Relaxed structures from a DFT study of N on Se's site in free-standing monolayer MoSSe (Janus 2H)

They can include metastable forms and reference structures, such as a clean host or a free molecule. Learned potentials proposed many of the starting structures, and made any amorphous part.

A slab (Mo36NS36Se35, charge +2, net moment 1 μB), relaxed in r2SCAN+rVV10:
108
Lattice="19.4219 0 0 -9.7109 16.8198 0 0 0 19" pbc="T T F"
Se 6.45 1.87 7.737
Se 9.713 1.87 7.72
Se 12.974 1.868 7.742
Se 8.082 4.669 7.719
Se 11.34 4.672 7.72
Se -3.223 7.453 7.742
Se 0.002 7.453 7.745
Se 3.223 7.453 7.737
Se 6.468 7.47 7.72
Se 9.714 7.474 7.714
Se 12.953 7.467 7.719
Se -4.855 10.276 7.72
Se -1.621 10.27 7.721
Se 1.619 10.273 7.724
Se 4.861 10.275 7.717
Se 8.095 10.287 7.719
Se 11.327 10.29 7.719
Se -6.487 13.102 7.737
Se -3.242 13.088 7.722
Se 0.003 13.08 7.719
Se 3.242 13.085 7.724
Se 6.486 13.106 7.737
Se -4.872 15.895 7.748
Se -1.626 15.887 7.722
Se 1.625 15.892 7.721
Se 4.876 15.895 7.745
Se 3.157 1.865 7.812
Se 16.269 1.867 7.813
Se -1.574 4.6 7.813
Se 1.576 4.605 7.815
Se 4.828 4.654 7.753
Se 14.599 4.654 7.752
Se 9.713 13.115 7.752
Se -8.129 15.957 7.812
Se 8.13 15.956 7.815
N 0.003 1.867 8.65
Mo 6.474 0.003 9.426
Mo 8.094 2.802 9.413
Mo 11.332 2.811 9.415
Mo 6.468 5.608 9.419
Mo 9.706 5.602 9.407
Mo 12.961 5.599 9.419
Mo -1.608 8.408 9.426
Mo 1.617 8.414 9.426
Mo 4.85 8.404 9.413
Mo 8.098 8.407 9.407
Mo 11.331 8.417 9.407
Mo 14.561 8.404 9.415
Mo -6.472 11.213 9.413
Mo -3.237 11.22 9.411
Mo -0.008 11.208 9.413
Mo 3.248 11.207 9.412
Mo 6.477 11.221 9.413
Mo 9.707 11.218 9.419
Mo -4.858 14.015 9.426
Mo -1.611 14.012 9.412
Mo 1.619 14.026 9.413
Mo 4.851 14.016 9.426
Mo -0.006 16.817 9.411
Mo 3.244 16.812 9.427
Mo 16.178 0 9.48
Mo 4.842 2.792 9.457
Mo 14.583 2.793 9.457
Mo -3.22 5.598 9.457
Mo -0.003 5.613 9.48
Mo 3.225 5.6 9.457
Mo -8.089 14.035 9.456
Mo 8.093 14.031 9.456
Mo -6.467 16.816 9.48
Mo 0.002 0.119 9.558
Mo -1.517 2.745 9.561
Mo 1.517 2.742 9.558
S 6.487 1.867 10.947
S 9.713 1.87 10.931
S 12.936 1.864 10.944
S 8.093 4.673 10.934
S 11.328 4.677 10.934
S -3.238 7.489 10.944
S 3.239 7.487 10.947
S 6.477 7.479 10.934
S 9.714 7.474 10.927
S 12.943 7.475 10.934
S -4.855 10.277 10.931
S -1.622 10.285 10.938
S 1.621 10.289 10.936
S 4.862 10.275 10.932
S 8.091 10.275 10.933
S 11.329 10.278 10.934
S -6.466 13.072 10.946
S -3.23 13.079 10.937
S 0.003 13.08 10.932
S 3.229 13.074 10.936
S 6.465 13.075 10.947
S -1.613 15.881 10.937
S 1.611 15.886 10.938
S 3.25 1.861 11.001
S 16.174 1.863 11.003
S -1.619 4.685 11.003
S 1.619 4.688 10.999
S 4.861 4.672 10.96
S 14.565 4.673 10.962
S 0.003 7.504 10.969
S 9.714 13.077 10.96
S -8.079 15.878 11.001
S -4.827 15.869 10.966
S 4.832 15.869 10.969
S 8.079 15.877 10.999
S 0.002 1.868 11.286

A slab (Mo36NS36Se35, charge +1), relaxed in r2SCAN+rVV10:
108
Lattice="19.4219 0 0 -9.7109 16.8198 0 0 0 19" pbc="T T F"
Se 6.451 1.868 7.741
Se 9.712 1.871 7.719
Se 12.973 1.868 7.741
Se 8.084 4.671 7.72
Se 11.339 4.67 7.72
Se -3.223 7.454 7.741
Se 0.001 7.455 7.749
Se 3.225 7.455 7.741
Se 6.469 7.468 7.72
Se 9.712 7.475 7.714
Se 12.955 7.468 7.72
Se -4.857 10.277 7.719
Se -1.617 10.272 7.722
Se 1.619 10.272 7.722
Se 4.858 10.277 7.719
Se 8.096 10.287 7.72
Se 11.327 10.287 7.72
Se -6.485 13.103 7.741
Se -3.241 13.085 7.722
Se 0.001 13.082 7.717
Se 3.243 13.085 7.722
Se 6.486 13.103 7.741
Se -4.872 15.895 7.748
Se -1.623 15.888 7.722
Se 1.625 15.888 7.722
Se 4.874 15.895 7.749
Se 3.157 1.866 7.817
Se 16.267 1.865 7.816
Se -1.574 4.603 7.817
Se 1.576 4.603 7.817
Se 4.828 4.655 7.755
Se 14.595 4.656 7.755
Se 9.712 13.115 7.754
Se -8.13 15.957 7.816
Se 8.131 15.957 7.817
N 0 1.869 8.65
Mo 9.712 0.001 9.41
Mo 8.092 2.804 9.413
Mo 11.332 2.804 9.413
Mo 6.469 5.603 9.419
Mo 9.712 5.606 9.406
Mo 12.954 5.603 9.419
Mo -4.855 8.408 9.413
Mo -1.615 8.412 9.427
Mo 1.616 8.412 9.426
Mo 4.857 8.408 9.413
Mo 8.093 8.41 9.406
Mo 11.331 8.41 9.406
Mo -6.475 11.213 9.413
Mo -3.237 11.213 9.41
Mo 0.001 11.214 9.41
Mo 3.239 11.212 9.41
Mo 6.477 11.213 9.413
Mo 9.712 11.22 9.419
Mo -4.851 14.017 9.426
Mo -1.616 14.016 9.41
Mo 1.618 14.016 9.41
Mo 4.853 14.018 9.426
Mo -3.235 16.816 9.426
Mo 3.237 16.816 9.426
Mo 4.843 2.794 9.458
Mo 14.581 2.794 9.458
Mo -3.222 5.599 9.458
Mo 0.001 5.614 9.482
Mo 3.223 5.599 9.458
Mo -8.09 14.032 9.458
Mo 8.092 14.032 9.458
Mo -6.466 16.815 9.482
Mo 6.468 16.816 9.482
Mo 0.001 0.118 9.561
Mo -1.516 2.744 9.562
Mo 1.517 2.744 9.561
S 6.489 1.865 10.944
S 9.712 1.87 10.932
S 12.935 1.865 10.945
S 8.097 4.674 10.934
S 11.326 4.674 10.934
S -3.24 7.489 10.945
S 3.242 7.489 10.944
S 6.479 7.478 10.934
S 9.712 7.475 10.927
S 12.945 7.478 10.934
S -4.856 10.278 10.932
S -1.619 10.289 10.937
S 1.621 10.289 10.937
S 4.858 10.278 10.932
S 8.093 10.274 10.934
S 11.33 10.274 10.934
S -6.463 13.072 10.944
S -3.227 13.076 10.937
S 0.001 13.082 10.933
S 3.229 13.076 10.937
S 6.465 13.072 10.944
S -1.608 15.881 10.937
S 1.61 15.881 10.937
S 3.251 1.862 11.001
S 16.172 1.861 11.002
S -1.618 4.687 11.002
S 1.621 4.686 11.001
S 4.863 4.676 10.96
S 14.56 4.676 10.96
S 0.001 7.508 10.968
S 9.712 13.074 10.959
S -8.079 15.877 11.001
S -4.826 15.869 10.967
S 4.828 15.869 10.967
S 8.081 15.877 11.001
S 0.001 1.868 11.286

A slab (Mo36NS36Se35, net moment 1 μB), relaxed in r2SCAN+rVV10:
108
Lattice="19.4219 0 0 -9.7109 16.8198 0 0 0 19" pbc="T T F"
Se 9.712 1.87 7.736
Se 8.084 4.669 7.735
Se 11.339 4.669 7.735
Se 6.468 7.469 7.735
Se 9.712 7.475 7.73
Se 12.956 7.469 7.735
Se -4.855 10.278 7.736
Se -1.617 10.27 7.74
Se 1.619 10.27 7.74
Se 4.857 10.278 7.736
Se 8.095 10.288 7.735
Se 11.329 10.288 7.735
Se -3.244 13.087 7.74
Se 0.001 13.082 7.736
Se 3.245 13.087 7.74
Se -1.626 15.889 7.74
Se 1.627 15.889 7.74
Se 3.149 1.869 7.816
Se 6.446 1.869 7.753
Se 12.978 1.869 7.752
Se 16.276 1.869 7.815
Se -1.573 4.594 7.816
Se 1.575 4.594 7.815
Se 4.829 4.656 7.761
Se 14.595 4.656 7.761
Se -3.222 7.45 7.752
Se 0.001 7.447 7.763
Se 3.223 7.45 7.752
Se -6.488 13.107 7.753
Se 6.49 13.107 7.752
Se 9.712 13.114 7.761
Se -4.879 15.9 7.763
Se 4.881 15.9 7.763
Se -8.137 15.962 7.816
Se 8.138 15.962 7.816
N 0 1.869 8.604
Mo 6.47 -0.001 9.44
Mo 9.712 0.001 9.426
Mo 12.953 -0.001 9.44
Mo 8.089 2.803 9.427
Mo 11.335 2.802 9.427
Mo 6.468 5.603 9.431
Mo 9.712 5.605 9.42
Mo 12.955 5.603 9.431
Mo -4.852 8.406 9.427
Mo -1.615 8.406 9.44
Mo 1.616 8.406 9.44
Mo 4.853 8.406 9.427
Mo 8.092 8.41 9.42
Mo 11.331 8.41 9.42
Mo -6.475 11.218 9.427
Mo -3.237 11.213 9.426
Mo 0.001 11.213 9.427
Mo 3.239 11.212 9.426
Mo 6.477 11.217 9.427
Mo 9.712 11.221 9.431
Mo -4.856 14.021 9.44
Mo -1.618 14.017 9.427
Mo 1.62 14.017 9.427
Mo 4.858 14.021 9.44
Mo 3.236 0.001 9.489
Mo 16.187 0.001 9.489
Mo 4.839 2.799 9.463
Mo 14.585 2.799 9.462
Mo -3.224 5.593 9.462
Mo 0.001 5.604 9.489
Mo 3.226 5.593 9.463
Mo -8.097 14.034 9.463
Mo 8.099 14.034 9.462
Mo 0.001 0.119 9.561
Mo -1.514 2.743 9.562
Mo 1.515 2.743 9.561
S 9.712 1.87 10.947
S 8.095 4.673 10.947
S 11.329 4.673 10.947
S 6.476 7.476 10.947
S 9.712 7.475 10.942
S 12.947 7.476 10.947
S -4.856 10.278 10.947
S 4.858 10.278 10.947
S 8.093 10.277 10.947
S 11.33 10.277 10.947
S 0.001 13.082 10.949
S 3.244 1.867 11.013
S 6.48 1.868 10.961
S 12.944 1.868 10.96
S 16.179 1.866 11.013
S -1.619 4.679 11.013
S 1.621 4.679 11.013
S 4.86 4.674 10.972
S 14.564 4.674 10.972
S -3.238 7.48 10.96
S 0.001 7.495 10.98
S 3.24 7.48 10.961
S -1.619 10.284 10.952
S 1.621 10.284 10.952
S -6.47 13.078 10.961
S -3.232 13.078 10.952
S 3.234 13.078 10.952
S 6.472 13.078 10.96
S 9.712 13.078 10.972
S -8.086 15.881 11.013
S -4.837 15.875 10.981
S -1.612 15.883 10.952
S 1.614 15.883 10.952
S 4.839 15.875 10.98
S 8.088 15.88 11.013
S 0.001 1.869 11.27

A slab (Mo36NS36Se35, charge +1), relaxed in HSE06:
108
Lattice="19.289 0 0 -9.6445 16.7047 0 0 0 19" pbc="T T F"
Se 9.645 1.859 7.73
Se 8.029 4.639 7.733
Se 11.261 4.639 7.732
Se 6.425 7.417 7.733
Se 9.645 7.424 7.727
Se 12.865 7.417 7.732
Se -4.825 10.207 7.73
Se -1.608 10.203 7.732
Se 1.608 10.203 7.732
Se 4.825 10.207 7.73
Se 8.041 10.216 7.732
Se 11.248 10.216 7.732
Se -3.22 12.995 7.732
Se 0 12.992 7.726
Se 3.22 12.995 7.732
Se -1.612 15.78 7.732
Se 1.612 15.78 7.732
Se 3.142 1.85 7.826
Se 6.408 1.856 7.751
Se 12.882 1.856 7.751
Se 16.148 1.85 7.826
Se -1.566 4.579 7.826
Se 1.566 4.58 7.826
Se 4.795 4.624 7.765
Se 14.494 4.624 7.764
Se -3.203 7.405 7.751
Se 0 7.409 7.756
Se 3.204 7.405 7.751
Se -6.44 13.012 7.751
Se 6.441 13.012 7.751
Se 9.645 13.024 7.764
Se -8.068 15.843 7.826
Se -4.835 15.784 7.757
Se 4.835 15.784 7.756
Se 8.069 15.843 7.826
N 0 1.856 8.673
Mo 9.645 0.001 9.412
Mo 8.036 2.785 9.417
Mo 11.254 2.785 9.417
Mo 6.423 5.564 9.424
Mo 9.645 5.568 9.411
Mo 12.866 5.564 9.423
Mo -4.822 8.35 9.417
Mo -1.605 8.356 9.428
Mo 1.605 8.356 9.428
Mo 4.823 8.351 9.417
Mo 8.037 8.352 9.411
Mo 11.252 8.352 9.411
Mo -6.431 11.137 9.417
Mo -3.216 11.136 9.412
Mo 0 11.138 9.411
Mo 3.216 11.136 9.412
Mo 6.432 11.137 9.417
Mo 9.645 11.144 9.423
Mo -4.818 13.921 9.428
Mo -1.606 13.92 9.411
Mo 1.606 13.92 9.411
Mo 4.818 13.921 9.428
Mo -3.213 16.701 9.428
Mo 3.213 16.701 9.428
Mo 4.811 2.775 9.46
Mo 14.479 2.775 9.459
Mo -3.201 5.562 9.459
Mo 0 5.582 9.482
Mo 3.201 5.563 9.46
Mo -8.035 13.935 9.459
Mo 8.035 13.935 9.459
Mo -6.418 16.698 9.482
Mo 6.418 16.698 9.481
Mo 0 0.113 9.561
Mo -1.51 2.728 9.561
Mo 1.509 2.727 9.561
S 6.445 1.851 10.942
S 9.645 1.857 10.929
S 12.845 1.851 10.942
S 8.041 4.642 10.932
S 11.249 4.642 10.932
S -3.218 7.439 10.942
S 3.218 7.44 10.942
S 6.433 7.426 10.932
S 9.645 7.424 10.926
S 12.856 7.426 10.932
S -4.823 10.208 10.929
S -1.608 10.219 10.932
S 1.608 10.22 10.932
S 4.823 10.208 10.929
S 8.037 10.204 10.932
S 11.252 10.204 10.932
S -6.418 12.982 10.942
S -3.205 12.986 10.932
S 0 12.992 10.927
S 3.206 12.986 10.932
S 6.418 12.982 10.942
S -1.597 15.772 10.933
S 1.597 15.772 10.932
S 3.232 1.846 10.995
S 16.057 1.846 10.995
S 4.828 4.643 10.958
S 14.461 4.643 10.958
S -1.608 4.66 10.995
S 1.608 4.66 10.995
S 0 7.46 10.963
S 9.645 12.986 10.958
S -8.02 15.766 10.995
S -4.791 15.758 10.963
S 4.791 15.759 10.963
S 8.02 15.766 10.995
S 0 1.856 11.274

A slab (Mo36NS36Se35, net moment 1 μB), relaxed in HSE06:
108
Lattice="19.289 0 0 -9.6445 16.7047 0 0 0 19" pbc="T T F"
Se 9.645 7.424 7.745
Se 3.13 1.855 7.829
Se 6.401 1.856 7.768
Se 9.645 1.857 7.752
Se 12.888 1.857 7.768
Se 16.16 1.855 7.829
Se -1.564 4.566 7.829
Se 1.564 4.566 7.829
Se 4.795 4.624 7.775
Se 8.028 4.637 7.75
Se 11.261 4.637 7.75
Se 14.494 4.624 7.774
Se -3.201 7.399 7.768
Se 0 7.397 7.778
Se 3.201 7.399 7.768
Se 6.423 7.418 7.75
Se 12.867 7.418 7.75
Se -4.823 10.208 7.752
Se -1.607 10.199 7.756
Se 1.607 10.199 7.756
Se 4.824 10.208 7.752
Se 8.039 10.218 7.75
Se 11.25 10.218 7.75
Se -6.444 13.017 7.768
Se -3.222 12.997 7.756
Se 0 12.992 7.751
Se 3.223 12.997 7.756
Se 6.445 13.017 7.768
Se 9.645 13.024 7.775
Se -4.845 15.79 7.778
Se -1.615 15.781 7.756
Se 1.615 15.781 7.756
Se 4.846 15.79 7.778
Se -8.079 15.851 7.829
Se 8.079 15.851 7.829
N 0 1.856 8.619
Mo 6.426 -0.001 9.447
Mo 9.645 0.001 9.433
Mo 12.864 -0.001 9.447
Mo 8.032 2.784 9.434
Mo 11.257 2.784 9.434
Mo 6.423 5.564 9.438
Mo 9.645 5.567 9.427
Mo 12.866 5.564 9.438
Mo -4.819 8.348 9.434
Mo -1.604 8.349 9.447
Mo 1.605 8.349 9.447
Mo 4.82 8.348 9.434
Mo 8.036 8.353 9.427
Mo 11.253 8.353 9.427
Mo -6.432 11.141 9.434
Mo -3.216 11.136 9.433
Mo 0 11.136 9.434
Mo 3.216 11.136 9.433
Mo 6.432 11.141 9.434
Mo 9.645 11.144 9.438
Mo -4.824 13.924 9.447
Mo -1.608 13.921 9.434
Mo 1.608 13.921 9.434
Mo 4.824 13.925 9.447
Mo 3.215 0 9.494
Mo 16.074 0 9.494
Mo 4.804 2.781 9.469
Mo 14.485 2.781 9.468
Mo -3.203 5.554 9.468
Mo 0 5.568 9.494
Mo 3.203 5.554 9.469
Mo -8.043 13.938 9.469
Mo 8.044 13.938 9.469
Mo 0 0.113 9.565
Mo -1.51 2.728 9.566
Mo 1.51 2.728 9.565
S 9.645 1.858 10.947
S 8.039 4.641 10.947
S 11.25 4.641 10.947
S 6.432 7.425 10.947
S 9.645 7.424 10.941
S 12.858 7.425 10.947
S -4.824 10.207 10.947
S 4.824 10.207 10.947
S 8.037 10.206 10.947
S 11.252 10.206 10.947
S 0 12.992 10.949
S 3.223 1.852 11.013
S 6.435 1.856 10.961
S 12.855 1.856 10.96
S 16.066 1.852 11.013
S -1.608 4.649 11.013
S 1.609 4.649 11.012
S 4.826 4.642 10.972
S 14.463 4.642 10.972
S -3.217 7.428 10.961
S 0 7.445 10.98
S 3.217 7.428 10.961
S -1.608 10.214 10.952
S 1.609 10.214 10.952
S -6.427 12.988 10.961
S -3.211 12.989 10.952
S 3.211 12.989 10.952
S 6.427 12.988 10.961
S 9.645 12.988 10.972
S -8.03 15.772 11.013
S -4.804 15.766 10.98
S -1.602 15.775 10.952
S 1.602 15.775 10.952
S 4.804 15.766 10.98
S 8.03 15.771 11.013
S 0 1.856 11.255

A slab (Mo36NS36Se35, charge -1), relaxed in r2SCAN+rVV10:
108
Lattice="19.4219 0 0 -9.7109 16.8198 0 0 0 19" pbc="T T F"
Se 9.712 1.867 7.742
Se 8.084 4.666 7.738
Se 11.34 4.666 7.739
Se 6.465 7.47 7.739
Se 9.712 7.475 7.733
Se 12.959 7.469 7.739
Se -4.854 10.279 7.743
Se -1.617 10.266 7.749
Se 1.618 10.266 7.749
Se 4.855 10.279 7.743
Se 8.093 10.29 7.739
Se 11.33 10.289 7.739
Se -3.246 13.089 7.748
Se 0.001 13.081 7.745
Se 3.248 13.089 7.749
Se -1.629 15.89 7.748
Se 1.631 15.89 7.749
Se 3.135 1.876 7.812
Se 6.438 1.869 7.756
Se 12.985 1.869 7.757
Se 16.288 1.876 7.813
Se -1.573 4.579 7.813
Se 1.574 4.579 7.812
Se 4.828 4.656 7.761
Se 14.595 4.656 7.763
Se -3.219 7.443 7.757
Se 0.001 7.434 7.772
Se 3.22 7.444 7.757
Se -6.492 13.113 7.756
Se 6.493 13.113 7.757
Se 9.711 13.114 7.762
Se -4.89 15.905 7.77
Se 4.891 15.905 7.772
Se -8.151 15.97 7.812
Se 8.15 15.97 7.812
N -0.001 1.869 8.542
Mo 6.465 0.001 9.445
Mo 9.712 0 9.432
Mo 12.958 0.001 9.447
Mo 8.085 2.8 9.43
Mo 11.338 2.8 9.431
Mo 6.468 5.603 9.433
Mo 9.712 5.604 9.422
Mo 12.955 5.602 9.434
Mo -4.848 8.404 9.432
Mo -1.614 8.401 9.447
Mo 1.615 8.401 9.447
Mo 4.85 8.405 9.431
Mo 8.091 8.411 9.422
Mo 11.332 8.411 9.422
Mo -6.474 11.221 9.431
Mo -3.236 11.213 9.433
Mo 0.001 11.211 9.434
Mo 3.238 11.213 9.433
Mo 6.476 11.221 9.431
Mo 9.712 11.22 9.433
Mo -4.86 14.024 9.446
Mo -1.619 14.017 9.434
Mo 1.621 14.017 9.434
Mo 4.862 14.024 9.447
Mo 3.226 0.007 9.491
Mo 16.197 0.007 9.493
Mo 4.836 2.806 9.462
Mo 14.587 2.806 9.464
Mo 0.001 5.592 9.493
Mo 3.231 5.587 9.463
Mo 16.193 5.587 9.464
Mo 8.106 14.032 9.463
Mo 11.317 14.032 9.463
Mo 0 0.138 9.561
Mo -1.499 2.734 9.562
Mo 1.499 2.734 9.56
S 8.094 4.671 10.948
S 11.329 4.671 10.949
S 6.475 7.476 10.948
S 9.712 7.475 10.942
S 12.948 7.476 10.949
S 8.092 10.277 10.949
S 11.331 10.278 10.949
S 3.234 1.873 11.016
S 6.473 1.87 10.966
S 9.711 1.87 10.951
S 12.949 1.87 10.967
S 16.189 1.873 11.018
S -1.62 4.667 11.018
S 1.622 4.666 11.017
S 4.861 4.675 10.975
S 14.562 4.675 10.976
S -3.237 7.473 10.967
S 0.001 7.484 10.986
S 3.239 7.473 10.967
S -4.856 10.278 10.951
S -1.619 10.28 10.958
S 1.62 10.28 10.958
S 4.857 10.278 10.951
S -6.475 13.082 10.966
S -3.235 13.08 10.957
S 0 13.082 10.955
S 3.236 13.08 10.958
S 6.477 13.082 10.967
S 9.712 13.076 10.976
S -8.098 15.886 11.016
S -4.847 15.881 10.984
S -1.616 15.885 10.957
S 1.617 15.885 10.958
S 4.849 15.881 10.986
S 8.099 15.885 11.017
S 0 1.869 11.267

A slab (Mo36NS36Se35, charge -1), relaxed in HSE06:
108
Lattice="19.289 0 0 -9.6445 16.7047 0 0 0 19" pbc="T T F"
Se 9.645 7.424 7.749
Se 3.116 1.864 7.822
Se 6.395 1.858 7.77
Se 9.645 1.856 7.756
Se 12.895 1.857 7.77
Se 16.174 1.863 7.822
Se -1.564 4.55 7.822
Se 1.565 4.55 7.822
Se 4.797 4.625 7.774
Se 8.029 4.635 7.754
Se 11.261 4.635 7.754
Se 14.493 4.625 7.774
Se -3.198 7.393 7.769
Se 0.001 7.386 7.782
Se 3.199 7.393 7.77
Se 6.422 7.419 7.754
Se 12.868 7.419 7.753
Se -4.822 10.208 7.756
Se -1.606 10.196 7.761
Se 1.607 10.196 7.761
Se 4.823 10.208 7.756
Se 8.038 10.218 7.754
Se 11.252 10.218 7.753
Se -6.448 13.022 7.769
Se -3.224 12.999 7.761
Se 0.001 12.993 7.757
Se 3.225 12.999 7.761
Se 6.449 13.022 7.77
Se 9.645 13.022 7.774
Se -4.855 15.796 7.782
Se -1.618 15.782 7.761
Se 1.619 15.782 7.761
Se 4.856 15.796 7.782
Se -8.093 15.859 7.822
Se 8.094 15.859 7.822
N 0 1.856 8.547
Mo 6.421 0.001 9.45
Mo 9.645 0 9.437
Mo 8.03 2.781 9.437
Mo 11.26 2.781 9.437
Mo 6.425 5.565 9.439
Mo 9.645 5.566 9.43
Mo 12.865 5.565 9.439
Mo -4.816 8.347 9.437
Mo -1.603 8.344 9.45
Mo 1.604 8.344 9.45
Mo 4.817 8.347 9.437
Mo 8.036 8.353 9.43
Mo 11.254 8.353 9.43
Mo -6.431 11.144 9.437
Mo -3.215 11.136 9.437
Mo 0 11.135 9.438
Mo 3.216 11.136 9.437
Mo 6.432 11.144 9.437
Mo 9.645 11.143 9.439
Mo -4.827 13.928 9.45
Mo -1.608 13.921 9.438
Mo 1.609 13.921 9.438
Mo 3.205 0.006 9.493
Mo 12.869 0.001 9.45
Mo 16.085 0.006 9.494
Mo 4.803 2.789 9.467
Mo 14.487 2.789 9.467
Mo 3.21 5.549 9.467
Mo 16.08 5.549 9.467
Mo 0.001 5.556 9.493
Mo 4.828 13.928 9.45
Mo 8.052 13.935 9.467
Mo 11.238 13.935 9.467
Mo 0 0.136 9.56
Mo -1.49 2.716 9.56
Mo 1.49 2.716 9.56
S 9.645 1.857 10.949
S 8.039 4.639 10.948
S 11.251 4.639 10.948
S 6.43 7.426 10.948
S 9.645 7.424 10.943
S 12.86 7.426 10.948
S -4.823 10.208 10.949
S 4.824 10.208 10.949
S 8.036 10.208 10.948
S 11.254 10.208 10.948
S 3.21 1.86 11.011
S 6.428 1.858 10.964
S 12.862 1.858 10.964
S 16.079 1.86 11.011
S -1.608 4.634 11.011
S 1.609 4.634 11.011
S 4.828 4.643 10.973
S 14.462 4.643 10.973
S -3.215 7.422 10.964
S 0 7.433 10.981
S 3.216 7.421 10.964
S -1.608 10.21 10.954
S 1.608 10.21 10.955
S -6.432 12.993 10.963
S -3.213 12.991 10.954
S 0 12.992 10.952
S 3.214 12.991 10.955
S 6.433 12.993 10.964
S 9.645 12.987 10.973
S -8.043 15.779 11.011
S -4.815 15.772 10.981
S -1.605 15.776 10.955
S 1.606 15.776 10.955
S 4.815 15.772 10.981
S 8.044 15.779 11.011
S 0 1.856 11.251

A slab (Mo36NS36Se35, charge -2, net moment 1 μB), relaxed in r2SCAN+rVV10:
108
Lattice="19.4219 0 0 -9.7109 16.8198 0 0 0 19" pbc="T T F"
Se 9.712 1.868 7.743
Se 8.083 4.666 7.741
Se 11.34 4.666 7.74
Se 6.465 7.469 7.741
Se 9.711 7.475 7.735
Se 12.957 7.469 7.74
Se -4.855 10.279 7.744
Se -1.617 10.266 7.748
Se 1.618 10.266 7.748
Se 4.856 10.279 7.743
Se 8.094 10.289 7.74
Se 11.329 10.289 7.74
Se -3.247 13.089 7.749
Se 0.001 13.082 7.744
Se 3.248 13.089 7.748
Se -1.63 15.891 7.749
Se 1.631 15.89 7.748
Se 3.134 1.876 7.812
Se 6.438 1.869 7.756
Se 12.984 1.869 7.754
Se 16.289 1.877 7.811
Se -1.574 4.579 7.812
Se 1.574 4.579 7.811
Se 4.828 4.655 7.763
Se 14.595 4.656 7.761
Se -3.219 7.444 7.755
Se 0.001 7.434 7.771
Se 3.22 7.443 7.756
Se -6.492 13.112 7.756
Se 6.493 13.112 7.754
Se 9.712 13.113 7.762
Se -4.891 15.906 7.771
Se 4.893 15.906 7.771
Se -8.15 15.969 7.812
Se 8.153 15.969 7.811
N 0 1.869 8.541
Mo 6.464 0.003 9.443
Mo 9.712 0 9.431
Mo 12.958 0.004 9.444
Mo 8.085 2.798 9.43
Mo 11.339 2.799 9.428
Mo 6.467 5.602 9.431
Mo 9.712 5.605 9.423
Mo 12.956 5.603 9.433
Mo -4.847 8.402 9.43
Mo -1.615 8.4 9.444
Mo 1.616 8.399 9.443
Mo 4.847 8.405 9.43
Mo 8.092 8.41 9.423
Mo 11.332 8.41 9.421
Mo -6.476 11.223 9.43
Mo -3.236 11.213 9.43
Mo 0.001 11.212 9.432
Mo 3.239 11.214 9.431
Mo 6.476 11.223 9.428
Mo 9.712 11.221 9.433
Mo -4.862 14.024 9.445
Mo -1.619 14.017 9.432
Mo 1.621 14.017 9.43
Mo 4.864 14.023 9.444
Mo 3.224 0.006 9.491
Mo 16.2 0.008 9.488
Mo 4.835 2.804 9.461
Mo 14.586 2.804 9.46
Mo -3.228 5.588 9.46
Mo 0 5.592 9.491
Mo 3.228 5.588 9.461
Mo 8.104 14.031 9.46
Mo 11.319 14.031 9.46
Mo 0.001 0.14 9.559
Mo -1.497 2.734 9.559
Mo 1.498 2.734 9.559
S 9.713 1.87 10.947
S 8.093 4.671 10.945
S 11.33 4.669 10.945
S 6.474 7.475 10.945
S 9.713 7.476 10.94
S 12.948 7.477 10.945
S -4.855 10.278 10.946
S 4.858 10.279 10.947
S 8.09 10.279 10.945
S 11.331 10.276 10.945
S 0.002 13.083 10.95
S 3.232 1.874 11.012
S 6.473 1.869 10.963
S 12.95 1.871 10.963
S 16.19 1.872 11.012
S -1.622 4.667 11.013
S 1.622 4.665 11.012
S 4.86 4.674 10.97
S 14.564 4.674 10.97
S -3.236 7.472 10.962
S 0.001 7.484 10.98
S 3.237 7.473 10.962
S -1.62 10.281 10.953
S 1.62 10.279 10.952
S -6.477 13.083 10.963
S -3.235 13.079 10.953
S 3.236 13.082 10.952
S 6.477 13.081 10.963
S 9.712 13.078 10.971
S -8.098 15.884 11.013
S -4.847 15.882 10.98
S -1.617 15.886 10.952
S 1.619 15.884 10.952
S 4.851 15.882 10.979
S 8.099 15.886 11.011
S 0.001 1.869 11.265
